Relaxed surfaces of ZnGaAlTeSe3 (P1)

Miller indices refer to the conventional cell with roughly a = 5.7 Å, b = 5.6 Å, c = 6.8 Å, alpha = 64.7°, beta = 65.9°, gamma = 89.0°. A slab's termination, or an adsorbate's site, needn't be the most stable one. Unless it was free, the lattice is the bulk crystal's, which may come from another functional.

A (101) slab (3 Al, 3 Ga, 9 Se, 3 Te and 3 Zn atoms), relaxed in r2SCAN+rVV10 with the first 7 atoms held:
21
Lattice="5.6469 0 0 2.8206 6.2701 0 0 0 28.0583" pbc="T T F"
Se 6.88 2.982 12.148
Ga 5.503 4.912 12.707
Te 4.25 0.657 13.176
Al 2.684 2.562 14.02
Se 4.209 4.309 14.672
Zn 2.82 6.263 15.294
Se 1.323 1.977 15.911
Se 1.155 0.332 7.076
Te 7.018 4.211 7.997
Ga 5.711 2.03 8.218
Al 5.385 6.065 8.897
Se 3.974 1.61 9.71
Zn 2.667 3.666 10.3
Se 4.081 5.564 10.825
Se 6.998 5.639 17.133
Ga 2.803 1.254 17.753
Te 4.255 3.354 18.15
Al 2.689 5.243 19.15
Se 1.485 0.705 19.699
Zn 6.145 2.917 19.864
Se 7.131 4.667 21.021

A (010) slab (3 Al, 3 Ga, 9 Se, 3 Te and 3 Zn atoms), relaxed in r2SCAN+rVV10 with the first 7 atoms held:
21
Lattice="5.6791 0 0 2.7942 6.2434 0 0 0 28.0585" pbc="T T F"
Se 4.288 5.547 12.141
Ga 2.805 1.25 12.747
Se 1.432 3.177 13.326
Al 2.915 4.941 14.016
Te 4.19 0.576 14.837
Zn 5.775 2.607 15.325
Se 4.335 4.533 15.918
Se 4.123 2.931 7.017
Se 1.281 0.513 8.208
Ga 5.157 4.636 8.198
Al 2.855 2.225 8.881
Te 6.999 4.155 9.849
Zn 5.695 0.047 10.348
Se 4.195 1.901 10.84
Se 1.566 1.937 17.137
Ga 2.903 3.824 17.807
Se 7.303 5.839 18.202
Al 5.957 1.337 19.118
Zn 5.534 5.477 19.773
Te 4.293 3.212 19.915
Se 1.57 0.855 20.957

A (011) slab (3 Al, 3 Ga, 9 Se, 3 Te and 3 Zn atoms), relaxed in r2SCAN+rVV10 with the first 7 atoms held:
21
Lattice="5.6791 0 0 2.6949 6.1939 0 0 0 28.1961" pbc="T T F"
Se 1.332 1.958 12.181
Zn 5.676 0.006 12.895
Se 4.188 4.309 13.401
Al 2.816 2.436 14.013
Se 4.236 0.658 14.801
Ga 5.5 4.963 15.332
Te 6.885 2.877 16.015
Se 6.96 4.462 7.053
Se 1.377 0.666 8.319
Zn 5.886 2.799 8.275
Al 2.633 4.973 8.842
Se 4.054 3.216 9.798
Ga 2.716 1.256 10.234
Te 6.815 5.416 10.981
Se 4.152 5.613 17.298
Zn 2.78 3.712 17.898
Se 4.181 1.695 18.408
Al 5.561 5.993 19.191
Ga 5.941 2.141 19.879
Se 7.062 4.241 19.933
Te 1.428 0.401 21.27

A (100) slab (3 Al, 3 Ga, 9 Se, 3 Te and 3 Zn atoms), relaxed in r2SCAN+rVV10 with the first 7 atoms held:
21
Lattice="5.6469 0 0 2.7207 6.1826 0 0 0 28.2749" pbc="T T F"
Te 7.07 5.765 12.219
Zn 2.82 3.659 12.917
Se 1.333 1.776 13.504
Al 2.784 0.011 14.258
Se 4.144 4.318 14.888
Ga 5.602 2.45 15.398
Se 4.308 0.503 16.056
Te 4.094 2.046 6.938
Zn 5.294 0.332 8.325
Se 6.89 4.349 8.424
Al 2.771 2.56 9.031
Se 1.407 0.739 9.926
Ga 5.475 4.944 10.277
Se 4.186 3.038 10.981
Te 1.503 3.237 17.356
Zn 2.969 1.196 17.97
Se 4.295 5.403 18.615
Al 5.674 3.564 19.456
Ga 8.127 5.848 20.022
Se 4.232 1.727 20.099
Se 7.089 4.18 21.254
